Relaxed point defects in Th2YSCuO5 (P4/nmm)

Each is one defect in a periodic cell, named by the atoms that it adds and removes. Nearby atoms may have rearranged, and its site needn't be the most stable one. Unless it was free, the lattice is the bulk crystal's, which may come from another functional.

Cu in place of one O atom (Cu11O49S10Th20Y10, charge -2, atomic moments summing to 0.7 μB), loosely relaxed in r2SCAN:
100
Lattice="-3.9208 -7.8416 0 -7.8416 3.9208 0 0 -3.9208 -19.4059" pbc="T T T"
O -8.853 -6.883 -19.365
Th -10.819 -6.874 -18.009
Th -6.898 -6.867 -18.004
Th -2.979 -6.874 -18.035
Th -6.903 -2.942 -18.019
Th -2.98 -2.936 -18.033
O -4.952 -6.849 -16.666
O -1.017 -2.927 -16.651
O -6.915 -8.819 -16.621
O -2.98 -8.817 -16.622
O -6.912 -4.891 -16.627
O -2.993 -4.892 -16.648
O -8.871 -2.949 -16.633
O -4.943 -2.919 -16.613
O -6.905 -0.979 -16.635
O -8.868 -6.857 -16.465
Th -4.951 -8.812 -15.229
Th -4.923 -4.871 -15.233
Th -1.059 -4.863 -15.224
Th -8.882 -4.847 -15.207
Th -4.964 -1.004 -15.154
O -4.767 -6.856 -13.97
O -8.913 -2.901 -13.917
O -1.183 -2.879 -13.908
O -6.985 -0.916 -13.874
O -6.921 -8.725 -13.833
O -10.772 -4.986 -13.821
O -6.929 -4.93 -13.844
O -3.01 -4.83 -13.849
O -4.986 -2.929 -13.836
Y -2.934 -6.808 -12.668
Y -7.006 -2.925 -12.729
Y -6.51 -6.759 -12.641
Y -3.064 -2.891 -12.642
Y -7.222 1.034 -12.604
Cu -4.833 -0.102 -11.993
S -1.203 -4.63 -11.292
S -5.023 -8.804 -11.135
S -4.749 -5.097 -11.131
S -8.937 -3.89 -10.894
Cu -8.59 -5.968 -10.808
S -5.472 -1.843 -10.801
Cu -7.14 -7.723 -10.074
Cu -10.848 -5.259 -9.979
Cu -6.081 0.136 -9.875
Cu -7.887 -2.055 -9.772
Cu -4.563 -7.042 -9.732
Cu -6.531 -5.268 -9.578
Cu -2.671 -5.12 -9.51
Cu -0.784 -3.345 -9.471
Cu -4.736 -3.431 -9.339
S -6.828 -3.282 -8.17
S -2.822 -3.051 -8.233
S -2.998 -6.908 -8.113
S -6.738 -7.038 -8
S -6.886 1.043 -8.05
Y -8.793 -4.964 -6.777
Y -4.878 -1.068 -6.769
Y -0.979 -1.017 -6.755
Y -4.883 -5.031 -6.724
Y -8.857 -1.037 -6.741
O -10.764 -4.956 -5.573
O -6.865 -4.986 -5.551
O -8.818 -3.01 -5.597
O -4.891 -3.014 -5.603
O -0.988 -3.005 -5.576
O -6.852 -1.059 -5.634
O -2.953 -1.065 -5.574
O -4.906 0.895 -5.601
O -4.893 -6.953 -5.507
O -2.934 -4.973 -5.549
Th -6.861 -3.001 -4.267
Th -6.864 0.923 -4.268
Th -6.88 -6.925 -4.235
Th -10.778 -3.01 -4.226
Th -2.949 -2.999 -4.241
O -4.916 -6.906 -2.777
O -10.793 -4.955 -2.798
O -6.88 -4.95 -2.792
O -2.952 -4.949 -2.783
O -8.824 -2.984 -2.787
O -4.919 -2.984 -2.809
O -6.879 -1.028 -2.824
O -2.961 -1.032 -2.795
O -8.83 0.937 -2.799
O -4.919 0.938 -2.8
Th -8.843 -4.936 -1.426
Th -4.923 -4.938 -1.43
Th -8.84 -1.01 -1.427
Th -4.933 -1.015 -1.433
Th -0.999 -1.01 -1.429
O -4.927 -6.882 0.001
O -6.892 -4.912 -0.005
O -2.966 -4.921 -0.003
O -4.94 -2.964 -0.017
O -6.891 -0.999 -0.013
O -2.973 -0.997 -0.017
O -8.851 0.96 -0.012
O -4.936 0.959 -0.006
O -6.888 2.93 -0.008

Cu in place of one S atom (Cu11O50S9Th20Y10, charge +1), loosely relaxed in r2SCAN:
100
Lattice="-3.9208 -7.8416 0 -7.8416 3.9208 0 0 -3.9208 -19.4059" pbc="T T T"
Th -10.778 -6.866 -18.004
Th -6.864 -6.864 -18.005
Th -2.934 -6.863 -18.002
Th -6.865 -2.939 -18.003
Th -2.935 -2.942 -18.004
O -6.86 -8.823 -16.583
O -2.943 -8.824 -16.589
O -8.82 -6.86 -16.586
O -4.9 -6.862 -16.588
O -6.858 -4.902 -16.59
O -2.941 -4.901 -16.588
O -8.82 -2.943 -16.586
O -4.9 -2.943 -16.59
O -0.978 -2.944 -16.586
O -6.857 -0.982 -16.588
Th -4.901 -8.825 -15.184
Th -8.825 -4.897 -15.188
Th -4.899 -4.903 -15.186
Th -0.975 -4.908 -15.188
Th -4.899 -0.978 -15.185
O -6.861 -8.823 -13.756
O -8.821 -6.857 -13.772
O -4.903 -6.865 -13.769
O -10.784 -4.902 -13.769
O -6.864 -4.899 -13.772
O -2.934 -4.904 -13.771
O -8.82 -2.941 -13.755
O -4.897 -2.938 -13.771
O -0.979 -2.946 -13.772
O -6.857 -0.981 -13.769
Y -10.781 -6.862 -12.669
Y -6.865 -6.854 -12.679
Y -2.947 -6.864 -12.68
Y -6.853 -2.939 -12.68
Y -2.936 -2.95 -12.679
S -4.898 -4.9 -11.104
S -4.877 -8.85 -11.043
S -8.84 -4.926 -11.044
S -8.793 -0.95 -11.042
S -4.918 -0.948 -11.044
Cu -8.787 -6.861 -9.702
Cu -4.926 -6.832 -9.708
Cu -10.784 -4.879 -9.722
Cu -6.831 -4.882 -9.708
Cu -2.964 -4.923 -9.713
Cu -4.869 -2.97 -9.704
Cu -8.818 -2.938 -9.71
Cu -0.998 -2.935 -9.703
Cu -6.85 -1.001 -9.721
Cu -2.94 -0.986 -9.71
S -2.946 -6.887 -8.323
S -6.874 -6.85 -8.313
S -2.916 -2.955 -8.315
S -6.845 -2.914 -8.324
Cu -6.854 0.98 -8.349
Y -8.783 -4.875 -6.741
Y -4.898 -4.905 -6.735
Y -8.852 -1.011 -6.742
Y -4.867 -1.015 -6.74
Y -1.008 -0.951 -6.74
O -10.78 -4.915 -5.688
O -0.967 -2.946 -5.684
O -6.857 -0.973 -5.686
O -4.906 0.98 -5.685
O -4.905 -6.857 -5.629
O -6.85 -4.894 -5.632
O -2.945 -4.914 -5.629
O -4.889 -2.951 -5.627
O -8.821 -2.942 -5.622
O -2.938 -0.982 -5.622
Th -6.858 0.977 -4.255
Th -6.865 -6.855 -4.221
Th -10.787 -2.955 -4.219
Th -6.855 -2.936 -4.221
Th -2.927 -2.947 -4.223
O -4.905 -6.865 -2.824
O -10.782 -4.91 -2.843
O -6.859 -4.896 -2.826
O -2.938 -4.908 -2.826
O -8.821 -2.941 -2.825
O -4.891 -2.942 -2.824
O -6.856 -0.979 -2.842
O -2.938 -0.983 -2.824
O -8.815 0.974 -2.839
O -4.901 0.98 -2.84
Th -8.819 -4.897 -1.415
Th -4.903 -4.907 -1.409
Th -8.817 -0.988 -1.412
Th -4.898 -0.979 -1.414
Th -0.977 -0.981 -1.412
O -4.897 -6.864 -0.003
O -6.861 -4.904 -0.003
O -2.939 -4.903 -0.006
O -8.82 -2.942 -0.004
O -4.898 -2.942 -0.004
O -6.857 -0.98 -0.009
O -2.939 -0.982 -0.005
O -8.82 0.977 -0.012
O -4.9 0.979 -0.007
O -6.858 2.937 -0.011

Cu in place of one S atom (Cu11O50S9Th20Y10, charge -1), loosely relaxed in r2SCAN:
100
Lattice="-3.9208 -7.8416 0 -7.8416 3.9208 0 0 -3.9208 -19.4059" pbc="T T T"
O -4.898 -10.782 -19.4
O -2.939 -8.821 -19.401
O -8.823 -6.861 -19.403
O -4.898 -6.86 -19.403
O -6.862 -4.9 -19.403
O -2.939 -4.901 -19.396
O -8.82 -2.939 -19.398
O -6.859 -0.981 -19.403
Th -10.782 -6.859 -17.992
Th -6.859 -6.862 -17.996
Th -2.938 -6.862 -17.989
Th -6.863 -2.942 -17.99
Th -2.94 -2.938 -17.995
O -6.861 -8.821 -16.6
O -2.936 -8.823 -16.581
O -8.821 -6.857 -16.58
O -4.898 -6.861 -16.596
O -6.861 -4.902 -16.576
O -2.939 -4.9 -16.574
O -8.821 -2.939 -16.56
O -4.902 -2.94 -16.598
O -0.979 -2.946 -16.579
O -6.864 -0.979 -16.583
Th -4.895 -8.828 -15.172
Th -4.9 -4.9 -15.165
Th -4.904 -0.976 -15.172
Th -8.821 -4.898 -15.142
Th -0.979 -4.902 -15.14
O -6.86 -8.822 -13.821
O -8.83 -6.862 -13.763
O -4.9 -6.857 -13.807
O -10.781 -4.903 -13.762
O -6.87 -4.897 -13.752
O -2.93 -4.905 -13.751
O -4.9 -2.945 -13.807
O -0.97 -2.939 -13.762
O -6.86 -0.977 -13.763
O -8.821 -2.94 -13.714
Y -10.781 -6.861 -12.591
Y -6.856 -6.888 -12.646
Y -2.97 -6.875 -12.633
Y -6.83 -2.926 -12.634
Y -2.944 -2.914 -12.646
S -4.97 -8.709 -11.194
S -4.903 -4.902 -11.174
S -4.831 -1.094 -11.194
S -8.987 -5.051 -10.912
S -8.66 -0.83 -10.912
Cu -8.822 -2.941 -9.863
Cu -4.913 -6.765 -9.756
Cu -6.908 -5.002 -9.832
Cu -2.901 -4.806 -9.832
Cu -4.894 -3.038 -9.757
Cu -2.941 -0.979 -9.75
Cu -8.729 -7.155 -9.48
Cu -1.077 -2.648 -9.482
Cu -11.095 -4.778 -9.42
Cu -6.553 -1.103 -9.418
Cu -6.865 0.98 -8.376
S -6.736 -6.883 -8.282
S -2.908 -6.671 -8.336
S -6.896 -3.133 -8.337
S -3.068 -2.921 -8.284
Y -8.814 -4.898 -6.79
Y -4.9 -4.9 -6.769
Y -8.83 -0.983 -6.791
Y -4.897 -0.992 -6.769
Y -0.983 -0.968 -6.768
O -0.97 -2.945 -5.651
O -4.911 0.985 -5.653
O -4.89 -6.839 -5.608
O -10.774 -4.899 -5.649
O -6.873 -4.909 -5.62
O -2.928 -4.892 -5.617
O -4.911 -2.962 -5.609
O -8.822 -2.94 -5.638
O -6.87 -0.982 -5.65
O -2.94 -0.98 -5.593
Th -6.861 0.98 -4.26
Th -6.862 -6.86 -4.245
Th -10.78 -2.938 -4.248
Th -6.863 -2.945 -4.248
Th -2.939 -2.94 -4.244
O -4.899 -6.862 -2.81
O -10.782 -4.902 -2.823
O -6.862 -4.899 -2.815
O -2.938 -4.902 -2.81
O -8.822 -2.939 -2.814
O -4.9 -2.939 -2.812
O -6.862 -0.979 -2.824
O -2.94 -0.979 -2.801
O -8.818 0.981 -2.82
O -4.904 0.979 -2.826
Th -8.819 -4.902 -1.422
Th -4.903 -4.899 -1.418
Th -8.82 -0.979 -1.418
Th -4.901 -0.982 -1.42
Th -0.98 -0.978 -1.419
O -6.862 -4.9 -0.002
O -4.902 0.979 -0.003

Cu in place of one S atom (Cu11O50S9Th20Y10, charge -3), loosely relaxed in r2SCAN:
100
Lattice="-3.9208 -7.8416 0 -7.8416 3.9208 0 0 -3.9208 -19.4059" pbc="T T T"
Th -10.779 -6.863 -18
Th -6.859 -6.868 -18.003
Th -2.935 -6.861 -18.003
Th -6.862 -2.944 -18.003
Th -2.938 -2.939 -18.002
O -6.859 -8.825 -16.612
O -2.936 -8.825 -16.606
O -8.821 -6.869 -16.606
O -4.896 -6.868 -16.617
O -6.862 -4.907 -16.62
O -2.936 -4.9 -16.619
O -8.82 -2.944 -16.619
O -4.902 -2.941 -16.617
O -0.976 -2.94 -16.604
O -6.862 -0.983 -16.605
Th -4.889 -8.827 -15.157
Th -8.822 -4.916 -15.164
Th -4.899 -4.905 -15.174
Th -0.977 -4.894 -15.162
Th -4.909 -0.983 -15.159
O -8.82 -2.947 -13.852
O -6.86 -8.827 -13.839
O -8.831 -6.874 -13.797
O -4.891 -6.861 -13.83
O -10.771 -4.918 -13.792
O -6.856 -4.914 -13.834
O -2.943 -4.896 -13.833
O -4.908 -2.949 -13.829
O -0.968 -2.938 -13.793
O -6.868 -0.973 -13.792
Y -10.777 -6.865 -12.575
Y -6.847 -6.883 -12.634
Y -2.913 -6.849 -12.637
Y -6.886 -2.962 -12.637
Y -2.953 -2.926 -12.634
S -4.924 -8.781 -11.21
S -8.757 -4.879 -11.213
S -4.897 -4.906 -11.227
S -8.88 -1.037 -11.22
S -4.873 -1.029 -11.21
Cu -4.702 -6.86 -9.884
Cu -5.1 -2.946 -9.887
Cu -6.876 -5.1 -9.838
Cu -2.897 -4.701 -9.834
Cu -8.818 -2.955 -9.831
Cu -2.939 -0.976 -9.824
Cu -8.634 -6.969 -9.151
Cu -10.742 -4.733 -9.192
Cu -6.925 -1.156 -9.204
Cu -1.155 -2.795 -9.131
Cu -6.852 0.973 -8.387
S -6.502 -6.922 -8.337
S -2.865 -6.547 -8.326
S -6.932 -3.262 -8.328
S -3.295 -2.883 -8.345
Y -8.834 -4.93 -6.812
Y -4.898 -4.9 -6.805
Y -4.933 -0.97 -6.801
Y -0.94 -0.981 -6.791
Y -8.805 -0.948 -6.812
O -4.871 -6.844 -5.593
O -10.771 -4.904 -5.609
O -6.848 -4.928 -5.607
O -2.948 -4.872 -5.605
O -4.924 -2.953 -5.599
O -8.818 -2.938 -5.609
O -0.971 -2.933 -5.615
O -6.865 -0.973 -5.614
O -2.938 -0.979 -5.616
O -4.904 0.975 -5.615
Th -6.85 -6.866 -4.277
Th -6.867 -2.955 -4.279
Th -10.767 -2.926 -4.277
Th -2.947 -2.931 -4.279
Th -6.859 0.983 -4.257
O -4.894 -6.861 -2.807
O -10.777 -4.899 -2.811
O -6.86 -4.904 -2.811
O -2.936 -4.896 -2.809
O -8.818 -2.939 -2.805
O -4.9 -2.94 -2.809
O -6.859 -0.98 -2.816
O -2.938 -0.979 -2.811
O -8.819 0.982 -2.815
O -4.899 0.978 -2.814
Th -8.817 -4.902 -1.43
Th -4.9 -4.9 -1.432
Th -8.818 -0.979 -1.43
Th -4.897 -0.983 -1.431
Th -0.979 -0.979 -1.431
O -4.897 -6.861 -0.005
O -6.859 -4.902 -0.01
O -2.938 -4.903 -0.007
O -8.821 -2.941 -0.006
O -4.898 -2.941 -0.009
O -6.858 -0.982 -0.014
O -2.938 -0.98 -0.011
O -8.819 0.98 -0.014
O -4.899 0.979 -0.011
O -6.859 2.94 -0.008

Cu in place of one S atom (Cu11O50S9Th20Y10, charge -2, atomic moments summing to 0.6 μB), loosely relaxed in r2SCAN:
100
Lattice="-3.9208 -7.8416 0 -7.8416 3.9208 0 0 -3.9208 -19.4059" pbc="T T T"
O -4.9 -10.78 -19.403
Th -10.783 -6.861 -17.993
Th -6.86 -6.865 -17.995
Th -2.937 -6.861 -17.993
Th -6.863 -2.94 -17.993
Th -2.943 -2.938 -17.994
O -6.861 -8.822 -16.594
O -2.942 -8.823 -16.591
O -8.823 -6.866 -16.594
O -4.899 -6.861 -16.601
O -6.866 -4.904 -16.606
O -2.934 -4.899 -16.604
O -8.821 -2.941 -16.6
O -4.904 -2.941 -16.602
O -0.979 -2.937 -16.591
O -6.861 -0.979 -16.592
Th -8.832 -4.91 -15.156
Th -4.898 -4.901 -15.165
Th -0.971 -4.894 -15.155
Th -4.899 -8.816 -15.144
Th -4.904 -0.987 -15.146
O -6.862 -8.823 -13.795
O -8.835 -6.87 -13.779
O -4.896 -6.851 -13.799
O -10.779 -4.908 -13.768
O -6.866 -4.905 -13.815
O -2.935 -4.898 -13.812
O -4.905 -2.951 -13.8
O -8.821 -2.943 -13.812
O -0.966 -2.934 -13.778
O -6.864 -0.976 -13.769
Y -10.781 -6.862 -12.585
Y -6.859 -6.857 -12.638
Y -2.917 -6.842 -12.628
Y -6.883 -2.961 -12.629
Y -2.943 -2.945 -12.637
S -4.919 -8.76 -11.165
S -8.798 -4.908 -11.16
S -4.901 -4.905 -11.222
S -4.888 -1.051 -11.166
S -8.843 -0.988 -11.165
Cu -4.853 -6.731 -9.83
Cu -4.95 -3.081 -9.829
Cu -8.82 -2.947 -9.817
Cu -2.946 -0.981 -9.847
Cu -6.989 -5.07 -9.746
Cu -2.803 -4.733 -9.748
Cu -11.137 -4.767 -9.296
Cu -6.5 -1.113 -9.296
Cu -8.675 -7.159 -9.231
Cu -1.129 -2.634 -9.23
S -6.612 -6.893 -8.294
S -2.878 -6.647 -8.336
S -6.923 -3.156 -8.335
S -3.191 -2.916 -8.295
Cu -6.863 0.98 -8.337
Y -8.834 -4.908 -6.814
Y -4.902 -4.899 -6.778
Y -8.81 -0.969 -6.815
Y -4.906 -0.988 -6.748
Y -0.974 -0.969 -6.747
O -4.883 -6.838 -5.593
O -10.777 -4.901 -5.626
O -6.868 -4.916 -5.618
O -2.934 -4.883 -5.619
O -4.919 -2.961 -5.593
O -8.821 -2.938 -5.627
O -0.972 -2.942 -5.628
O -6.867 -0.975 -5.627
O -2.94 -0.98 -5.59
O -4.909 0.985 -5.628
Th -6.858 -6.855 -4.254
Th -6.873 -2.952 -4.264
Th -10.769 -2.925 -4.264
Th -2.943 -2.945 -4.253
Th -6.862 0.983 -4.25
O -4.897 -6.858 -2.807
O -10.783 -4.896 -2.815
O -6.865 -4.901 -2.81
O -2.937 -4.899 -2.809
O -8.822 -2.939 -2.809
O -4.903 -2.941 -2.808
O -6.86 -0.98 -2.818
O -2.94 -0.978 -2.804
O -8.82 0.984 -2.814
O -4.902 0.981 -2.814
Th -8.823 -4.898 -1.419
Th -4.9 -4.9 -1.419
Th -8.819 -0.979 -1.421
Th -4.898 -0.985 -1.421
Th -0.983 -0.974 -1.421
O -6.862 -4.901 -0.004
O -2.938 -4.901 0
O -8.823 -2.938 0
O -4.898 -2.941 -0.001
O -6.861 -0.978 -0.007
O -2.94 -0.98 -0.001
O -8.82 0.982 -0.007
O -4.905 0.981 -0.008
O -6.862 2.942 -0.002

Cu in place of one Y atom (Cu11O50S10Th20Y9, charge -2), loosely relaxed in r2SCAN:
100
Lattice="-3.9208 -7.8416 0 -7.8416 3.9208 0 0 -3.9208 -19.4059" pbc="T T T"
O -6.861 -8.823 -19.397
O -4.9 -6.863 -19.398
O -6.859 -4.902 -19.399
O -2.941 -4.903 -19.398
O -8.822 -2.941 -19.398
O -4.9 -2.942 -19.399
Th -10.781 -6.863 -17.968
Th -6.862 -6.86 -17.96
Th -2.943 -6.865 -17.959
Th -6.86 -2.943 -17.959
Th -2.938 -2.944 -17.96
O -6.862 -8.824 -16.582
O -2.943 -8.825 -16.612
O -8.823 -6.862 -16.614
O -4.901 -6.863 -16.576
O -6.858 -4.903 -16.575
O -2.942 -4.903 -16.576
O -8.822 -2.942 -16.582
O -4.9 -2.944 -16.577
O -0.978 -2.946 -16.615
O -6.859 -0.982 -16.613
Th -4.904 -8.834 -15.122
Th -8.828 -4.902 -15.123
Th -4.901 -4.903 -15.121
Th -0.972 -4.905 -15.121
Th -4.898 -0.975 -15.121
O -8.704 -6.851 -13.843
O -10.793 -4.802 -13.836
O -1.096 -2.956 -13.842
O -6.848 -1.085 -13.835
O -6.861 -8.824 -13.739
O -4.943 -6.852 -13.749
O -6.846 -4.859 -13.745
O -2.955 -4.949 -13.746
O -4.859 -2.955 -13.749
O -8.822 -2.943 -13.742
Cu -10.781 -6.863 -13.463
Y -6.898 -6.858 -12.625
Y -2.947 -6.905 -12.624
Y -2.903 -2.951 -12.626
Y -6.855 -2.904 -12.625
S -4.94 -8.76 -11.037
S -8.765 -4.856 -11.035
S -4.901 -4.895 -11.032
S -8.883 -1.015 -11.037
S -4.864 -1.033 -11.036
Cu -8.882 -6.871 -9.79
Cu -10.77 -4.906 -9.757
Cu -0.929 -2.918 -9.786
Cu -6.883 -0.966 -9.759
Cu -4.916 -6.843 -9.658
Cu -6.852 -4.89 -9.651
Cu -2.952 -4.902 -9.651
Cu -8.823 -2.934 -9.657
Cu -4.885 -2.947 -9.656
Cu -2.944 -0.967 -9.653
S -6.863 0.983 -8.295
S -2.961 -6.889 -8.245
S -6.892 -6.837 -8.243
S -2.908 -2.954 -8.246
S -6.84 -2.904 -8.245
Y -8.821 -4.907 -6.763
Y -4.901 -4.901 -6.755
Y -8.821 -0.973 -6.762
Y -4.905 -0.981 -6.762
Y -0.975 -0.979 -6.762
O -4.901 -6.862 -5.609
O -10.78 -4.905 -5.611
O -6.863 -4.9 -5.607
O -2.939 -4.899 -5.609
O -8.821 -2.94 -5.62
O -4.9 -2.939 -5.608
O -0.976 -2.939 -5.611
O -6.862 -0.975 -5.61
O -2.94 -0.979 -5.616
O -4.905 0.98 -5.611
Th -6.862 -6.864 -4.225
Th -10.78 -2.941 -4.229
Th -6.862 -2.938 -4.226
Th -2.94 -2.937 -4.226
Th -6.861 0.979 -4.224
O -4.899 -6.861 -2.813
O -10.782 -4.901 -2.811
O -6.862 -4.901 -2.81
O -2.94 -4.901 -2.813
O -8.822 -2.94 -2.815
O -4.9 -2.941 -2.809
O -6.861 -0.98 -2.807
O -2.941 -0.98 -2.809
O -8.822 0.98 -2.808
O -4.901 0.98 -2.806
Th -8.82 -4.9 -1.392
Th -4.903 -4.901 -1.393
Th -8.82 -0.981 -1.39
Th -4.9 -0.983 -1.39
Th -0.983 -0.981 -1.393
O -4.904 -6.863 -0.008
O -2.941 -4.899 -0.009
O -8.817 -2.942 -0.008
O -6.861 2.934 -0.008

Cu in place of one Y atom (Cu11O50S10Th20Y9, charge -1, atomic moments summing to 1 μB), loosely relaxed in r2SCAN:
100
Lattice="-3.9208 -7.8416 0 -7.8416 3.9208 0 0 -3.9208 -19.4059" pbc="T T T"
O -4.902 -10.783 -19.395
O -6.86 -8.821 -19.394
O -2.941 -8.82 -19.394
O -8.819 -6.859 -19.396
O -4.9 -6.86 -19.393
O -6.86 -4.901 -19.392
O -2.94 -4.901 -19.393
O -8.821 -2.94 -19.394
O -4.9 -2.941 -19.393
O -6.859 -0.981 -19.394
Th -10.781 -6.861 -17.973
Th -6.86 -6.861 -17.975
Th -2.94 -6.861 -17.975
Th -6.859 -2.939 -17.976
Th -2.94 -2.941 -17.976
O -6.861 -8.822 -16.575
O -2.94 -8.819 -16.58
O -8.818 -6.862 -16.582
O -4.901 -6.86 -16.57
O -6.859 -4.899 -16.568
O -2.941 -4.902 -16.569
O -8.821 -2.941 -16.577
O -4.899 -2.943 -16.57
O -0.982 -2.94 -16.582
O -6.861 -0.983 -16.58
Th -4.905 -8.811 -15.147
Th -8.811 -4.897 -15.147
Th -4.9 -4.902 -15.12
Th -0.99 -4.906 -15.147
Th -4.896 -0.991 -15.148
O -6.862 -8.822 -13.766
O -8.828 -6.863 -13.777
O -4.907 -6.863 -13.752
O -10.781 -4.91 -13.773
O -8.821 -2.941 -13.771
O -4.895 -2.94 -13.753
O -0.975 -2.94 -13.777
O -6.863 -0.975 -13.775
O -6.863 -4.895 -13.748
O -2.939 -4.908 -13.748
Cu -10.783 -6.864 -13.45
Y -6.901 -6.868 -12.61
Y -2.933 -6.9 -12.608
Y -6.868 -2.904 -12.608
Y -2.902 -2.935 -12.609
S -4.945 -8.76 -11.061
S -8.767 -4.854 -11.06
S -4.903 -4.899 -11.062
S -8.884 -1.031 -11.06
S -4.86 -1.043 -11.06
Cu -8.851 -6.877 -9.777
Cu -10.774 -4.922 -9.778
Cu -0.964 -2.931 -9.776
Cu -6.881 -0.968 -9.78
Cu -4.926 -6.849 -9.663
Cu -6.856 -4.878 -9.671
Cu -2.952 -4.926 -9.668
Cu -8.826 -2.944 -9.655
Cu -4.878 -2.949 -9.658
Cu -2.941 -0.973 -9.673
S -2.967 -6.894 -8.262
S -6.899 -6.837 -8.265
S -2.905 -2.961 -8.266
S -6.839 -2.909 -8.262
S -6.865 0.978 -8.322
Y -8.82 -4.905 -6.756
Y -8.821 -0.974 -6.756
Y -4.905 -0.979 -6.755
Y -0.975 -0.98 -6.756
Y -4.9 -4.9 -6.749
O -4.901 -6.861 -5.616
O -10.78 -4.904 -5.616
O -6.861 -4.899 -5.612
O -2.939 -4.9 -5.613
O -8.821 -2.939 -5.623
O -4.899 -2.938 -5.616
O -0.975 -2.939 -5.618
O -6.861 -0.975 -5.614
O -2.94 -0.979 -5.619
O -4.904 0.981 -5.618
Th -6.861 -6.861 -4.233
Th -10.78 -2.94 -4.233
Th -6.861 -2.939 -4.233
Th -2.94 -2.939 -4.233
Th -6.86 0.981 -4.229
O -4.9 -6.861 -2.809
O -10.78 -4.899 -2.808
O -6.861 -4.9 -2.806
O -2.94 -4.9 -2.808
O -8.821 -2.94 -2.81
O -4.9 -2.94 -2.807
O -6.861 -0.98 -2.805
O -2.939 -0.98 -2.807
O -8.822 0.982 -2.807
O -4.899 0.981 -2.806
Th -8.821 -4.899 -1.399
Th -4.899 -4.903 -1.401
Th -8.823 -0.979 -1.4
Th -4.9 -0.979 -1.402
Th -0.976 -0.979 -1.4

Cu in place of one Th atom (Cu11O50S10Th19Y10, charge -3), loosely relaxed in r2SCAN:
100
Lattice="-3.9208 -7.8416 0 -7.8416 3.9208 0 0 -3.9208 -19.4059" pbc="T T T"
O -4.91 -10.787 -19.393
O -6.868 -8.833 -19.392
O -2.963 -8.824 -19.385
O -8.839 -6.876 -19.391
O -4.919 -6.87 -19.396
O -2.958 -4.913 -19.383
O -4.913 -2.953 -19.391
O -6.866 -4.9 -19.333
O -8.827 -2.955 -19.334
O -6.874 -1.004 -19.336
Th -10.796 -6.871 -18.036
Th -6.879 -6.869 -18.036
Th -2.953 -6.867 -18.029
Th -6.875 -2.948 -18.011
Th -2.955 -2.947 -18.04
O -6.878 -8.828 -16.574
O -2.957 -8.828 -16.571
O -8.838 -6.865 -16.576
O -4.918 -6.866 -16.578
O -2.957 -4.905 -16.572
O -8.84 -2.944 -16.551
O -4.91 -2.944 -16.57
O -0.997 -2.944 -16.578
O -6.877 -4.911 -16.548
O -6.878 -0.979 -16.549
Th -4.919 -8.822 -15.193
Th -8.838 -4.902 -15.183
Th -4.918 -4.905 -15.187
Th -0.999 -4.904 -15.184
Th -4.917 -0.98 -15.186
O -6.879 -8.821 -13.769
O -8.84 -6.86 -13.772
O -4.919 -6.862 -13.774
O -10.801 -4.901 -13.771
O -6.879 -4.901 -13.761
O -2.958 -4.901 -13.768
O -8.839 -2.94 -13.763
O -4.918 -2.938 -13.776
O -1 -2.939 -13.778
O -6.879 -0.979 -13.763
Y -6.88 -6.862 -12.65
Y -2.958 -6.864 -12.651
Y -2.96 -2.942 -12.652
Y -10.803 -6.862 -12.649
Y -6.877 -2.94 -12.649
S -4.904 -8.821 -11.14
S -8.846 -4.882 -11.117
S -4.921 -4.877 -11.146
S -8.827 -0.955 -11.127
S -4.926 -0.953 -11.122
Cu -4.886 -6.86 -9.742
Cu -8.826 -6.835 -9.664
Cu -10.795 -4.869 -9.676
Cu -6.876 -4.872 -9.71
Cu -2.952 -4.874 -9.732
Cu -8.809 -2.914 -9.707
Cu -4.928 -2.938 -9.723
Cu -1.001 -2.919 -9.693
Cu -6.871 -0.968 -9.69
Cu -2.95 -0.965 -9.731
S -6.82 -6.841 -8.399
S -2.94 -6.803 -8.381
S -2.983 -2.913 -8.377
S -6.887 0.998 -8.359
S -6.865 -2.922 -8.344
Y -8.836 -4.874 -6.715
Y -4.871 -4.905 -6.702
Y -4.863 -0.964 -6.71
Y -0.903 -1.038 -6.67
Y -8.743 -0.919 -6.659
O -4.748 1.022 -5.83
O -10.745 -4.776 -5.736
O -1.074 -2.944 -5.708
O -4.929 -6.852 -5.639
O -6.827 -4.854 -5.63
O -2.93 -4.936 -5.635
O -4.855 -2.951 -5.642
O -8.769 -2.898 -5.613
O -6.795 -0.965 -5.632
O -2.92 -0.979 -5.618
Th -6.909 -6.85 -4.263
Th -10.784 -3.017 -4.24
Th -2.859 -2.958 -4.234
Th -6.835 -2.894 -4.229
Cu -6.148 0.31 -4.234
O -4.968 -6.852 -2.831
O -2.956 -4.971 -2.814
O -6.873 -4.879 -2.816
O -8.815 -2.958 -2.843
O -4.855 -2.97 -2.81
O -2.962 -0.961 -2.824
O -4.913 0.984 -2.809
O -10.816 -4.75 -2.672
O -6.872 -1.124 -2.658
O -8.973 0.959 -2.668
Th -8.879 -4.917 -1.482
Th -4.907 -4.923 -1.459
Th -8.821 -0.979 -1.458
Th -4.917 -0.976 -1.456
Th -0.975 -1.011 -1.472
